Relaxed structures from a DFT study of CF adsorbed on bare C54-TiSi2(001)

They can include metastable forms and reference structures, such as a clean host or a free molecule. Learned potentials proposed many of the starting structures, and made any amorphous part.

A slab (CFSi64Ti32), relaxed in r2SCAN+rVV10 with the first 48 atoms held:
98
Lattice="12.5473 0 0 -1.763 12.492 0 0 0 23" pbc="T T F"
Si 4.962 0.254 5
Ti 2.242 0.781 5
Si 12.07 1.307 5
Si 9.447 1.816 5
Ti 6.727 2.342 5
Si 4.008 2.869 5
Si 1.384 3.377 5
Ti 11.212 3.904 5
Si 8.493 4.43 5
Si 5.869 4.939 5
Ti 3.15 5.465 5
Si 0.43 5.992 5
Si 10.354 6.5 5
Ti 7.635 7.027 5
Si 4.915 7.553 5
Si 2.292 8.062 5
Ti -0.428 8.588 5
Si 9.4 9.115 5
Si 6.776 9.623 5
Ti 4.057 10.15 5
Si 1.337 10.676 5
Si -1.286 11.184 5
Ti 8.542 11.711 5
Si 5.822 12.238 5
Ti 0 0 7.127
Si 9.828 0.527 7.127
Si 7.204 1.035 7.127
Ti 4.485 1.562 7.127
Si 1.765 2.088 7.127
Si 11.689 2.596 7.127
Ti 8.97 3.123 7.127
Si 6.25 3.65 7.127
Si 3.627 4.158 7.127
Ti 0.907 4.684 7.127
Si 10.735 5.211 7.127
Si 8.112 5.719 7.127
Ti 5.392 6.246 7.127
Si 2.673 6.773 7.127
Si 0.049 7.281 7.127
Ti 9.877 7.808 7.127
Si 7.157 8.334 7.127
Si 4.534 8.842 7.127
Ti 1.815 9.369 7.127
Si -0.905 9.896 7.127
Si 9.019 10.404 7.127
Ti 6.299 10.931 7.127
Si 3.58 11.457 7.127
Si 0.956 11.965 7.127
Ti 2.727 3.114 9.25
Si 10.782 8.871 9.248
Ti 8.082 9.373 9.245
Ti 6.274 0.005 9.251
Si 3.54 0.561 9.294
Si 0.947 1.046 9.264
Ti 10.762 1.555 9.276
Si 8.076 2.059 9.257
Si 5.457 2.543 9.298
Si -0.023 3.622 9.256
Si 9.892 4.152 9.331
Si 4.471 5.222 9.275
Si 1.84 5.659 9.293
Si 8.912 6.805 9.348
Si 6.305 7.305 9.268
Ti 3.578 7.815 9.319
Si 0.882 8.335 9.269
Si 5.346 9.942 9.277
Si 2.723 10.449 9.258
Ti 0.034 10.935 9.307
Si 9.859 11.457 9.264
Si 7.244 11.928 9.277
Ti 7.169 4.687 9.357
Ti -0.875 6.237 9.357
Si 11.136 7.766 11.348
Si 11.26 0.18 11.367
Ti 8.602 0.713 11.397
Ti 0.466 2.318 11.425
Si 10.309 2.889 11.418
Ti 5.08 3.928 11.367
Si -0.233 4.765 11.361
Si 4.021 6.396 11.425
Ti 1.378 6.995 11.364
Ti 5.764 8.665 11.394
Si 3.101 9.306 11.377
Si 0.564 9.498 11.407
Ti 10.333 10.171 11.401
Si 7.615 10.601 11.418
Si 4.981 11.282 11.439
Ti 2.211 11.751 11.41
Si -0.507 12.338 11.369
Si 5.842 1.194 11.476
Si 3.23 1.932 11.462
Si 7.719 3.022 11.457
Si 2.364 4.314 11.478
Si 6.506 6.3 11.475
Si 8.483 8.19 11.464
Ti 9.263 5.417 11.624
C 7.192 4.688 11.759
F 9.718 5.601 13.359

A slab (CFSi64Ti32), relaxed in rev-vdW-DF2 with the first 48 atoms held:
98
Lattice="12.6175 0 0 -1.7729 12.5619 0 0 0 23.1288" pbc="T T F"
Si 4.99 0.255 5.028
Ti 2.255 0.785 5.028
Si 12.138 1.314 5.028
Si 9.5 1.826 5.028
Ti 6.765 2.355 5.028
Si 4.03 2.885 5.028
Si 1.392 3.396 5.028
Ti 11.275 3.926 5.028
Si 8.541 4.455 5.028
Si 5.902 4.967 5.028
Ti 3.168 5.496 5.028
Si 0.432 6.026 5.028
Si 10.412 6.536 5.028
Ti 7.678 7.066 5.028
Si 4.942 7.595 5.028
Si 2.305 8.107 5.028
Ti -0.43 8.636 5.028
Si 9.453 9.166 5.028
Si 6.814 9.677 5.028
Ti 4.08 10.207 5.028
Si 1.344 10.736 5.028
Si -1.293 11.247 5.028
Ti 8.59 11.777 5.028
Si 5.855 12.306 5.028
Ti 0 0 7.167
Si 9.883 0.53 7.167
Si 7.244 1.041 7.167
Ti 4.51 1.571 7.167
Si 1.775 2.1 7.167
Si 11.755 2.611 7.167
Ti 9.02 3.141 7.167
Si 6.285 3.67 7.167
Si 3.647 4.181 7.167
Ti 0.912 4.71 7.167
Si 10.795 5.24 7.167
Si 8.157 5.751 7.167
Ti 5.422 6.281 7.167
Si 2.688 6.811 7.167
Si 0.049 7.322 7.167
Ti 9.932 7.852 7.167
Si 7.197 8.381 7.167
Si 4.559 8.892 7.167
Ti 1.825 9.421 7.167
Si -0.91 9.951 7.167
Si 9.069 10.462 7.167
Ti 6.334 10.992 7.167
Si 3.6 11.521 7.167
Si 0.961 12.032 7.167
Si 3.563 0.578 9.333
Si 0.892 1.069 9.306
Si 8.096 2.098 9.316
Si 5.436 2.621 9.332
Ti 2.712 3.146 9.319
Si -0.063 3.714 9.336
Si 9.914 4.216 9.307
Si 4.49 5.261 9.327
Si 1.85 5.698 9.331
Ti 11.718 6.275 9.299
Si 9.001 6.852 9.344
Si 6.377 7.339 9.314
Ti 3.626 7.865 9.348
Si 0.92 8.334 9.317
Si 10.89 8.838 9.342
Ti 8.148 9.421 9.293
Si 5.41 9.959 9.315
Si 2.757 10.452 9.327
Si 9.95 11.488 9.312
Si 7.274 11.982 9.333
Ti 6.3 0.009 9.356
Ti 10.802 1.561 9.386
Ti 7.224 4.716 9.374
Ti 0.049 10.98 9.403
Ti 8.611 0.749 11.427
Ti 0.32 2.364 11.443
Si 10.275 3.075 11.433
Ti 4.877 3.955 11.441
Si 4.311 6.59 11.447
Ti 1.526 6.983 11.438
Si 5.084 11.185 11.438
Ti 2.226 11.796 11.419
Si -0.506 12.499 11.439
Si 11.318 0.044 11.455
Si 5.729 1.406 11.476
Si 3.122 1.824 11.525
Si 7.694 3.22 11.46
Si 2.072 4.239 11.531
Si -0.433 5.063 11.538
Ti 9.445 5.538 11.462
Si 6.795 6.196 11.473
Si 11.35 7.497 11.524
Si 8.595 8.233 11.519
Ti 5.895 8.675 11.452
Si 3.15 9.308 11.488
Si 0.581 9.443 11.473
Ti 10.475 10.16 11.45
Si 7.746 10.656 11.516
C 3.185 5.452 12.404
F 3.201 5.493 13.818

A slab (CFSi64Ti32), relaxed in vdW-DF2 with the first 48 atoms held:
98
Lattice="12.8861 0 0 -1.8106 12.8293 0 0 0 23.621" pbc="T T F"
Si 5.096 0.261 5.135
Ti 2.303 0.802 5.135
Si 12.396 1.342 5.135
Si 9.702 1.865 5.135
Ti 6.909 2.405 5.135
Si 4.116 2.946 5.135
Si 1.421 3.468 5.135
Ti 11.515 4.009 5.135
Si 8.722 4.55 5.135
Si 6.028 5.072 5.135
Ti 3.235 5.613 5.135
Si 0.442 6.154 5.135
Si 10.634 6.676 5.135
Ti 7.841 7.217 5.135
Si 5.048 7.757 5.135
Si 2.354 8.28 5.135
Ti -0.44 8.82 5.135
Si 9.654 9.361 5.135
Si 6.959 9.883 5.135
Ti 4.166 10.424 5.135
Si 1.373 10.964 5.135
Si -1.321 11.486 5.135
Ti 8.773 12.027 5.135
Si 5.979 12.568 5.135
Ti 0 0 7.319
Si 10.093 0.541 7.319
Si 7.399 1.063 7.319
Ti 4.606 1.604 7.319
Si 1.813 2.144 7.319
Si 12.005 2.666 7.319
Ti 9.212 3.207 7.319
Si 6.419 3.749 7.319
Si 3.725 4.27 7.319
Ti 0.931 4.811 7.319
Si 11.025 5.352 7.319
Si 8.331 5.873 7.319
Ti 5.538 6.415 7.319
Si 2.745 6.956 7.319
Si 0.05 7.478 7.319
Ti 10.144 8.019 7.319
Si 7.35 8.559 7.319
Si 4.656 9.081 7.319
Ti 1.864 9.622 7.319
Si -0.929 10.163 7.319
Si 9.262 10.685 7.319
Ti 6.469 11.226 7.319
Si 3.677 11.766 7.319
Si 0.982 12.288 7.319
Si 8.355 2.072 9.438
Si 6.421 7.549 9.441
Si 0.94 1.021 9.477
Si 5.471 2.726 9.459
Ti 2.787 3.192 9.469
Si -0.105 3.775 9.508
Si 10.185 4.226 9.52
Ti 7.426 4.787 9.529
Si 1.908 5.784 9.479
Si 9.339 6.908 9.473
Si 1.057 8.466 9.457
Si 10.985 9.09 9.501
Si 5.443 10.227 9.516
Ti 0.062 11.202 9.547
Si 10.129 11.818 9.505
Si 7.453 12.193 9.488
Ti 6.432 0.041 9.602
Si 3.684 0.602 9.59
Ti 11.024 1.617 9.58
Si 4.673 5.423 9.571
Ti -0.881 6.442 9.596
Ti 3.693 8.04 9.552
Ti 8.321 9.6 9.565
Si 2.824 10.661 9.568
Si 7.045 2.727 11.431
Si 7.733 6.918 11.396
Si -0.309 8.94 11.396
Ti 8.797 0.703 11.6
Ti 0.42 2.362 11.552
Ti 4.78 3.963 11.626
Ti 9.943 5.685 11.643
Ti 1.631 7.027 11.638
Ti 6.003 8.853 11.612
Ti 10.538 10.471 11.616
Si -0.391 12.731 11.633
Si 11.743 0.177 11.688
Si 2.116 4.306 11.672
Si 2.407 9.51 11.741
Si 7.674 11.035 11.711
Ti 2.42 12.133 11.695
Si 3.13 1.87 11.788
Si 9.648 3.147 11.751
Si -0.296 4.851 11.77
Si 4.484 6.699 11.757
Si 5.17 11.302 11.764
Si 6.323 0.606 12.53
Si 8.552 8.971 12.478
C 3.224 5.532 12.561
Si -0.867 6.931 12.674
F 3.173 5.534 14.016

A slab (CFSi64Ti32), relaxed in optB88-vdW with the first 48 atoms held:
98
Lattice="12.6778 0 0 -1.7814 12.6219 0 0 0 23.2392" pbc="T T F"
Si 5.014 0.257 5.052
Ti 2.265 0.789 5.052
Si 12.195 1.321 5.052
Si 9.545 1.835 5.052
Ti 6.797 2.366 5.052
Si 4.05 2.899 5.052
Si 1.398 3.412 5.052
Ti 11.329 3.945 5.052
Si 8.581 4.476 5.052
Si 5.93 4.99 5.052
Ti 3.183 5.522 5.052
Si 0.434 6.054 5.052
Si 10.462 6.568 5.052
Ti 7.714 7.1 5.052
Si 4.966 7.632 5.052
Si 2.316 8.146 5.052
Ti -0.433 8.677 5.052
Si 9.498 9.21 5.052
Si 6.847 9.723 5.052
Ti 4.099 10.256 5.052
Si 1.351 10.787 5.052
Si -1.299 11.3 5.052
Ti 8.631 11.833 5.052
Si 5.883 12.365 5.052
Ti 0 0 7.201
Si 9.93 0.532 7.201
Si 7.279 1.046 7.201
Ti 4.532 1.578 7.201
Si 1.783 2.11 7.201
Si 11.811 2.623 7.201
Ti 9.063 3.156 7.201
Si 6.315 3.688 7.201
Si 3.665 4.201 7.201
Ti 0.916 4.733 7.201
Si 10.847 5.265 7.201
Si 8.196 5.779 7.201
Ti 5.448 6.311 7.201
Si 2.701 6.843 7.201
Si 0.049 7.357 7.201
Ti 9.98 7.889 7.201
Si 7.231 8.421 7.201
Si 4.581 8.934 7.201
Ti 1.834 9.466 7.201
Si -0.914 9.999 7.201
Si 9.113 10.512 7.201
Ti 6.364 11.045 7.201
Si 3.617 11.576 7.201
Si 0.966 12.089 7.201
Ti 6.33 0.004 9.33
Si 0.895 1.078 9.348
Ti 11.771 6.303 9.332
Ti 8.182 9.477 9.33
Si 3.575 0.578 9.379
Ti 10.858 1.572 9.445
Si 8.144 2.097 9.354
Si 5.466 2.587 9.399
Ti 2.736 3.151 9.353
Si -0.065 3.741 9.373
Si 9.954 4.239 9.35
Ti 7.254 4.739 9.429
Si 4.528 5.263 9.374
Si 1.863 5.705 9.365
Si 9.046 6.899 9.387
Si 6.392 7.396 9.352
Ti 3.653 7.904 9.406
Si 0.936 8.37 9.356
Si 10.937 8.871 9.384
Si 5.423 10.055 9.37
Si 2.757 10.516 9.363
Si 9.999 11.541 9.356
Si 7.311 12.038 9.37
Ti 0.041 11.031 9.45
Si 11.409 0.008 11.518
Ti 8.682 0.751 11.469
Ti 0.291 2.386 11.473
Si 10.271 3.115 11.493
Si 7.699 3.191 11.496
Ti 4.92 3.92 11.491
Ti 9.498 5.587 11.486
Si 6.889 6.341 11.531
Si 4.391 6.549 11.48
Ti 1.577 6.999 11.463
Ti 5.859 8.76 11.475
Si 0.568 9.443 11.521
Si 3.116 9.387 11.522
Ti 10.532 10.188 11.477
Si 5.012 11.403 11.546
Ti 2.205 11.848 11.472
Si -0.498 12.602 11.495
Si 5.877 1.181 11.595
Si 3.2 1.846 11.581
Si 2.105 4.208 11.599
Si -0.403 5.104 11.59
Si 11.473 7.466 11.619
Si 8.563 8.385 11.646
Si 7.746 10.725 11.566
C 3.222 5.445 12.434
F 3.234 5.513 13.853

A slab (CFSi64Ti32), relaxed in RPBE with the first 48 atoms held:
98
Lattice="12.7079 0 0 -1.7856 12.6519 0 0 0 23.2944" pbc="T T F"
Si 5.026 0.257 5.064
Ti 2.271 0.791 5.064
Si 12.225 1.324 5.064
Si 9.568 1.839 5.064
Ti 6.813 2.372 5.064
Si 4.059 2.906 5.064
Si 1.402 3.42 5.064
Ti 11.355 3.954 5.064
Si 8.602 4.487 5.064
Si 5.944 5.002 5.064
Ti 3.19 5.535 5.064
Si 0.435 6.069 5.064
Si 10.486 6.583 5.064
Ti 7.733 7.117 5.064
Si 4.978 7.65 5.064
Si 2.321 8.165 5.064
Ti -0.433 8.698 5.064
Si 9.52 9.232 5.064
Si 6.863 9.746 5.064
Ti 4.109 10.28 5.064
Si 1.354 10.813 5.064
Si -1.302 11.327 5.064
Ti 8.651 11.861 5.064
Si 5.896 12.395 5.064
Ti 0 0 7.218
Si 9.954 0.534 7.218
Si 7.296 1.048 7.218
Ti 4.542 1.582 7.218
Si 1.788 2.115 7.218
Si 11.839 2.629 7.218
Ti 9.085 3.163 7.218
Si 6.33 3.697 7.218
Si 3.673 4.211 7.218
Ti 0.919 4.744 7.218
Si 10.872 5.278 7.218
Si 8.216 5.792 7.218
Ti 5.461 6.326 7.218
Si 2.707 6.86 7.218
Si 0.05 7.374 7.218
Ti 10.003 7.908 7.218
Si 7.249 8.441 7.218
Si 4.592 8.955 7.218
Ti 1.838 9.489 7.218
Si -0.917 10.023 7.218
Si 9.134 10.537 7.218
Ti 6.38 11.071 7.218
Si 3.626 11.604 7.218
Si 0.968 12.118 7.218
Ti 6.347 0.008 9.425
Si 3.584 0.582 9.403
Si 0.902 1.078 9.372
Si 8.153 2.112 9.384
Si 5.48 2.639 9.397
Ti 2.731 3.169 9.385
Si -0.067 3.741 9.407
Si 9.989 4.249 9.372
Ti 7.277 4.748 9.44
Si 4.518 5.295 9.393
Si 1.868 5.74 9.4
Ti 11.802 6.32 9.36
Si 9.061 6.901 9.414
Si 6.425 7.392 9.38
Ti 3.651 7.919 9.416
Si 0.922 8.393 9.381
Si 10.973 8.899 9.413
Ti 8.208 9.487 9.356
Si 5.445 10.028 9.38
Si 2.78 10.529 9.394
Si 10.02 11.568 9.379
Si 7.333 12.064 9.404
Ti 10.881 1.573 9.454
Ti 0.049 11.059 9.469
Si 11.401 0.033 11.531
Ti 8.674 0.753 11.507
Si 5.756 1.427 11.549
Ti 0.328 2.384 11.53
Si 10.348 3.108 11.508
Si 7.752 3.235 11.536
Ti 4.913 3.978 11.525
Ti 9.515 5.58 11.548
Si 6.848 6.251 11.544
Si 4.345 6.623 11.525
Ti 1.531 7.036 11.523
Ti 5.936 8.732 11.536
Si 0.593 9.504 11.544
Ti 10.546 10.228 11.537
Si 5.14 11.251 11.514
Ti 2.246 11.883 11.501
Si -0.511 12.597 11.514
Si 3.139 1.835 11.601
Si 2.083 4.281 11.609
Si -0.437 5.098 11.61
Si 11.428 7.551 11.597
Si 8.659 8.289 11.594
Si 3.177 9.385 11.563
Si 7.8 10.728 11.596
C 3.211 5.487 12.506
F 3.228 5.526 13.928

The free adsorbate (CF, net moment 1 μB), relaxed in optB88-vdW:
2
CF
C -0.445 0.128 0.447
F 0.445 -0.128 -0.447

A slab (CFSi64Ti32), relaxed in rev-vdW-DF2 with the first 48 atoms held:
98
Lattice="12.6175 0 0 -1.7729 12.5619 0 0 0 23.1288" pbc="T T F"
Si 4.99 0.255 5.028
Ti 2.255 0.785 5.028
Si 12.138 1.314 5.028
Si 9.5 1.826 5.028
Ti 6.765 2.355 5.028
Si 4.03 2.885 5.028
Si 1.392 3.396 5.028
Ti 11.275 3.926 5.028
Si 8.541 4.455 5.028
Si 5.902 4.967 5.028
Ti 3.168 5.496 5.028
Si 0.432 6.026 5.028
Si 10.412 6.536 5.028
Ti 7.678 7.066 5.028
Si 4.942 7.595 5.028
Si 2.305 8.107 5.028
Ti -0.43 8.636 5.028
Si 9.453 9.166 5.028
Si 6.814 9.677 5.028
Ti 4.08 10.207 5.028
Si 1.344 10.736 5.028
Si -1.293 11.247 5.028
Ti 8.59 11.777 5.028
Si 5.855 12.306 5.028
Ti 0 0 7.167
Si 9.883 0.53 7.167
Si 7.244 1.041 7.167
Ti 4.51 1.571 7.167
Si 1.775 2.1 7.167
Si 11.755 2.611 7.167
Ti 9.02 3.141 7.167
Si 6.285 3.67 7.167
Si 3.647 4.181 7.167
Ti 0.912 4.71 7.167
Si 10.795 5.24 7.167
Si 8.157 5.751 7.167
Ti 5.422 6.281 7.167
Si 2.688 6.811 7.167
Si 0.049 7.322 7.167
Ti 9.932 7.852 7.167
Si 7.197 8.381 7.167
Si 4.559 8.892 7.167
Ti 1.825 9.421 7.167
Si -0.91 9.951 7.167
Si 9.069 10.462 7.167
Ti 6.334 10.992 7.167
Si 3.6 11.521 7.167
Si 0.961 12.032 7.167
Si 0.941 1.056 9.306
Si 8.12 2.09 9.315
Si 5.463 2.575 9.333
Ti 2.733 3.135 9.301
Si -0.011 3.679 9.322
Si 9.948 4.167 9.33
Si 4.499 5.27 9.342
Si 1.852 5.706 9.346
Si 6.335 7.344 9.313
Ti 3.613 7.857 9.33
Si 0.916 8.344 9.311
Si 10.876 8.871 9.323
Ti 8.136 9.426 9.299
Si 5.379 9.979 9.315
Si 9.939 11.508 9.307
Si 7.279 11.991 9.311
Ti 4.551 12.56 9.317
Si 3.586 0.533 9.377
Ti 10.824 1.564 9.357
Ti 7.224 4.714 9.419
Ti 11.717 6.276 9.354
Si 8.962 6.861 9.354
Si 2.735 10.495 9.356
Ti 0.026 10.989 9.393
Si 11.318 0.126 11.435
Ti 8.648 0.719 11.418
Ti 5.101 3.948 11.422
Si -0.349 4.886 11.45
Ti 9.313 5.453 11.426
Ti 5.816 8.702 11.445
Si 3.119 9.225 11.45
Si 0.493 9.448 11.425
Ti 10.415 10.204 11.435
Si -0.504 12.477 11.422
Si 5.808 1.32 11.466
Si 3.2 1.914 11.519
Ti 0.463 2.374 11.46
Si 10.363 2.989 11.472
Si 2.35 4.394 11.503
Si 6.544 6.335 11.548
Si 4.035 6.525 11.503
Ti 1.398 7.025 11.464
Si 11.021 7.624 11.485
Si 7.676 10.675 11.494
Si 5.084 11.247 11.453
Si 7.784 3.048 11.568
Si 8.51 8.242 11.554
Ti 2.268 11.79 11.682
C 7.235 4.723 11.836
F 2.088 11.731 13.483

A slab (CFSi64Ti32), relaxed in vdW-DF2 with the first 48 atoms held:
98
Lattice="12.8861 0 0 -1.8106 12.8293 0 0 0 23.621" pbc="T T F"
Si 5.096 0.261 5.135
Ti 2.303 0.802 5.135
Si 12.396 1.342 5.135
Si 9.702 1.865 5.135
Ti 6.909 2.405 5.135
Si 4.116 2.946 5.135
Si 1.421 3.468 5.135
Ti 11.515 4.009 5.135
Si 8.722 4.55 5.135
Si 6.028 5.072 5.135
Ti 3.235 5.613 5.135
Si 0.442 6.154 5.135
Si 10.634 6.676 5.135
Ti 7.841 7.217 5.135
Si 5.048 7.757 5.135
Si 2.354 8.28 5.135
Ti -0.44 8.82 5.135
Si 9.654 9.361 5.135
Si 6.959 9.883 5.135
Ti 4.166 10.424 5.135
Si 1.373 10.964 5.135
Si -1.321 11.486 5.135
Ti 8.773 12.027 5.135
Si 5.979 12.568 5.135
Ti 0 0 7.319
Si 10.093 0.541 7.319
Si 7.399 1.063 7.319
Ti 4.606 1.604 7.319
Si 1.813 2.144 7.319
Si 12.005 2.666 7.319
Ti 9.212 3.207 7.319
Si 6.419 3.749 7.319
Si 3.725 4.27 7.319
Ti 0.931 4.811 7.319
Si 11.025 5.352 7.319
Si 8.331 5.873 7.319
Ti 5.538 6.415 7.319
Si 2.745 6.956 7.319
Si 0.05 7.478 7.319
Ti 10.144 8.019 7.319
Si 7.35 8.559 7.319
Si 4.656 9.081 7.319
Ti 1.864 9.622 7.319
Si -0.929 10.163 7.319
Si 9.262 10.685 7.319
Ti 6.469 11.226 7.319
Si 3.677 11.766 7.319
Si 0.982 12.288 7.319
Si 3.647 0.536 9.514
Si 0.988 1.044 9.495
Ti 11.052 1.613 9.524
Si 5.563 2.589 9.472
Si 0.088 3.762 9.513
Si 10.074 4.336 9.473
Si 4.685 5.288 9.452
Si 1.75 5.915 9.498
Si 9.121 6.962 9.472
Ti 3.698 8.014 9.52
Si 0.886 8.593 9.516
Si 11.11 9.078 9.485
Si 5.531 10.157 9.509
Si 2.817 10.677 9.538
Si 10.134 11.831 9.51
Si 7.418 12.239 9.468
Ti 4.683 12.79 9.507
Si 8.336 2.206 9.581
Ti 2.778 3.216 9.572
Ti 7.362 4.79 9.601
Ti 11.961 6.424 9.591
Si 6.482 7.457 9.598
Ti 8.301 9.608 9.556
Ti 0.012 11.244 9.554
Si 3.408 5.804 11.432
Si 11.464 3.997 11.464
Si 10.385 7.897 11.511
Ti 8.68 0.706 11.585
Si 5.969 1.381 11.59
Ti 0.561 2.395 11.626
Ti 5.208 3.911 11.583
Ti 9.366 5.577 11.586
Ti 1.338 7.262 11.631
Si 3.136 9.43 11.639
Ti 10.648 10.493 11.614
Si 11.533 0.208 11.658
Si 3.461 1.749 11.684
Ti 6.098 8.875 11.654
Si 0.534 9.759 11.687
Si 7.904 11.157 11.689
Si 5.177 11.347 11.657
Si -0.582 12.704 11.67
C 7.307 4.817 11.937
Ti 2.342 12.01 11.885
Si 7.932 3.115 12.061
Si 6.25 6.306 12.087
Si 11.908 6.221 12.421
Si 2.602 3.782 12.54
Si 8.541 9.076 12.577
F 2.289 11.983 13.727

A slab (CFSi64Ti32), relaxed in optB88-vdW with the first 48 atoms held:
98
Lattice="12.6778 0 0 -1.7814 12.6219 0 0 0 23.2392" pbc="T T F"
Si 5.014 0.257 5.052
Ti 2.265 0.789 5.052
Si 12.195 1.321 5.052
Si 9.545 1.835 5.052
Ti 6.797 2.366 5.052
Si 4.05 2.899 5.052
Si 1.398 3.412 5.052
Ti 11.329 3.945 5.052
Si 8.581 4.476 5.052
Si 5.93 4.99 5.052
Ti 3.183 5.522 5.052
Si 0.434 6.054 5.052
Si 10.462 6.568 5.052
Ti 7.714 7.1 5.052
Si 4.966 7.632 5.052
Si 2.316 8.146 5.052
Ti -0.433 8.677 5.052
Si 9.498 9.21 5.052
Si 6.847 9.723 5.052
Ti 4.099 10.256 5.052
Si 1.351 10.787 5.052
Si -1.299 11.3 5.052
Ti 8.631 11.833 5.052
Si 5.883 12.365 5.052
Ti 0 0 7.201
Si 9.93 0.532 7.201
Si 7.279 1.046 7.201
Ti 4.532 1.578 7.201
Si 1.783 2.11 7.201
Si 11.811 2.623 7.201
Ti 9.063 3.156 7.201
Si 6.315 3.688 7.201
Si 3.665 4.201 7.201
Ti 0.916 4.733 7.201
Si 10.847 5.265 7.201
Si 8.196 5.779 7.201
Ti 5.448 6.311 7.201
Si 2.701 6.843 7.201
Si 0.049 7.357 7.201
Ti 9.98 7.889 7.201
Si 7.231 8.421 7.201
Si 4.581 8.934 7.201
Ti 1.834 9.466 7.201
Si -0.914 9.999 7.201
Si 9.113 10.512 7.201
Ti 6.364 11.045 7.201
Si 3.617 11.576 7.201
Si 0.966 12.089 7.201
Ti 2.733 3.155 9.329
Ti 11.775 6.315 9.337
Ti 8.18 9.46 9.337
Si 10.005 11.549 9.348
Si 3.591 0.551 9.415
Si 0.926 1.083 9.352
Ti 10.875 1.571 9.416
Si 8.158 2.116 9.37
Si 5.492 2.58 9.366
Si -0.023 3.754 9.398
Si 9.983 4.204 9.354
Si 4.52 5.281 9.366
Si 1.854 5.728 9.403
Si 8.997 6.896 9.393
Si 6.37 7.356 9.368
Ti 3.638 7.896 9.388
Si 0.928 8.38 9.351
Si 10.933 8.879 9.375
Si 5.411 10.024 9.353
Si 2.735 10.56 9.388
Ti 0.018 11.052 9.448
Si 7.315 12.04 9.351
Ti 4.576 12.617 9.362
Ti 7.254 4.73 9.456
Ti 5.129 3.955 11.447
Si 11.369 0.044 11.495
Ti 8.713 0.723 11.452
Si 5.817 1.338 11.499
Ti 0.441 2.439 11.497
Si 10.432 3.069 11.499
Ti 9.329 5.483 11.457
Si 4.041 6.453 11.522
Ti 1.396 7.055 11.512
Ti 5.838 8.728 11.471
Si 3.123 9.34 11.482
Si 0.528 9.493 11.471
Ti 10.503 10.214 11.465
Si 5.159 11.291 11.503
Si -0.538 12.589 11.483
Si 3.208 1.949 11.57
Si 2.36 4.351 11.586
Si -0.527 5.144 11.609
Si 6.557 6.356 11.643
Si 11.166 7.49 11.591
Si 8.603 8.285 11.599
Si 7.717 10.698 11.561
Si 7.847 3.063 11.655
Ti 2.263 11.865 11.722
C 7.247 4.732 11.861
F 2.095 11.831 13.528

A slab (CFSi64Ti32), relaxed in RPBE with the first 48 atoms held:
98
Lattice="12.7079 0 0 -1.7856 12.6519 0 0 0 23.2944" pbc="T T F"
Si 5.026 0.257 5.064
Ti 2.271 0.791 5.064
Si 12.225 1.324 5.064
Si 9.568 1.839 5.064
Ti 6.813 2.372 5.064
Si 4.059 2.906 5.064
Si 1.402 3.42 5.064
Ti 11.355 3.954 5.064
Si 8.602 4.487 5.064
Si 5.944 5.002 5.064
Ti 3.19 5.535 5.064
Si 0.435 6.069 5.064
Si 10.486 6.583 5.064
Ti 7.733 7.117 5.064
Si 4.978 7.65 5.064
Si 2.321 8.165 5.064
Ti -0.433 8.698 5.064
Si 9.52 9.232 5.064
Si 6.863 9.746 5.064
Ti 4.109 10.28 5.064
Si 1.354 10.813 5.064
Si -1.302 11.327 5.064
Ti 8.651 11.861 5.064
Si 5.896 12.395 5.064
Ti 0 0 7.218
Si 9.954 0.534 7.218
Si 7.296 1.048 7.218
Ti 4.542 1.582 7.218
Si 1.788 2.115 7.218
Si 11.839 2.629 7.218
Ti 9.085 3.163 7.218
Si 6.33 3.697 7.218
Si 3.673 4.211 7.218
Ti 0.919 4.744 7.218
Si 10.872 5.278 7.218
Si 8.216 5.792 7.218
Ti 5.461 6.326 7.218
Si 2.707 6.86 7.218
Si 0.05 7.374 7.218
Ti 10.003 7.908 7.218
Si 7.249 8.441 7.218
Si 4.592 8.955 7.218
Ti 1.838 9.489 7.218
Si -0.917 10.023 7.218
Si 9.134 10.537 7.218
Ti 6.38 11.071 7.218
Si 3.626 11.604 7.218
Si 0.968 12.118 7.218
Ti 6.367 0 9.389
Si 0.949 1.065 9.371
Ti 10.897 1.577 9.423
Si 8.173 2.105 9.379
Si 5.501 2.601 9.397
Ti 2.749 3.159 9.36
Si -0.02 3.708 9.39
Si 10.021 4.201 9.399
Si 4.524 5.309 9.411
Si 1.867 5.746 9.417
Ti 11.8 6.322 9.421
Si 9.02 6.911 9.425
Si 6.385 7.402 9.373
Ti 3.636 7.915 9.395
Si 0.919 8.401 9.377
Si 10.959 8.934 9.392
Ti 8.193 9.494 9.363
Si 5.41 10.049 9.379
Si 2.754 10.577 9.428
Si 10.004 11.591 9.374
Si 7.331 12.077 9.382
Si 3.604 0.541 9.452
Ti 7.275 4.75 9.487
Ti 0.024 11.067 9.458
Si 11.396 0.119 11.511
Ti 8.7 0.731 11.502
Si 5.831 1.356 11.534
Ti 0.462 2.389 11.543
Si 10.423 3.016 11.547
Ti 5.129 3.979 11.512
Si -0.339 4.915 11.528
Ti 9.378 5.495 11.519
Ti 5.863 8.758 11.529
Si 3.134 9.303 11.524
Si 0.487 9.505 11.499
Ti 10.483 10.277 11.52
Si 5.132 11.302 11.521
Si -0.515 12.57 11.494
Si 3.212 1.94 11.596
Si 7.824 3.082 11.633
Si 2.364 4.416 11.583
Si 6.588 6.37 11.604
Si 4.064 6.567 11.576
Ti 1.41 7.074 11.551
Si 11.085 7.686 11.568
Si 8.565 8.292 11.626
Si 7.729 10.759 11.571
Ti 2.284 11.881 11.789
C 7.287 4.763 11.969
F 2.129 11.834 13.605
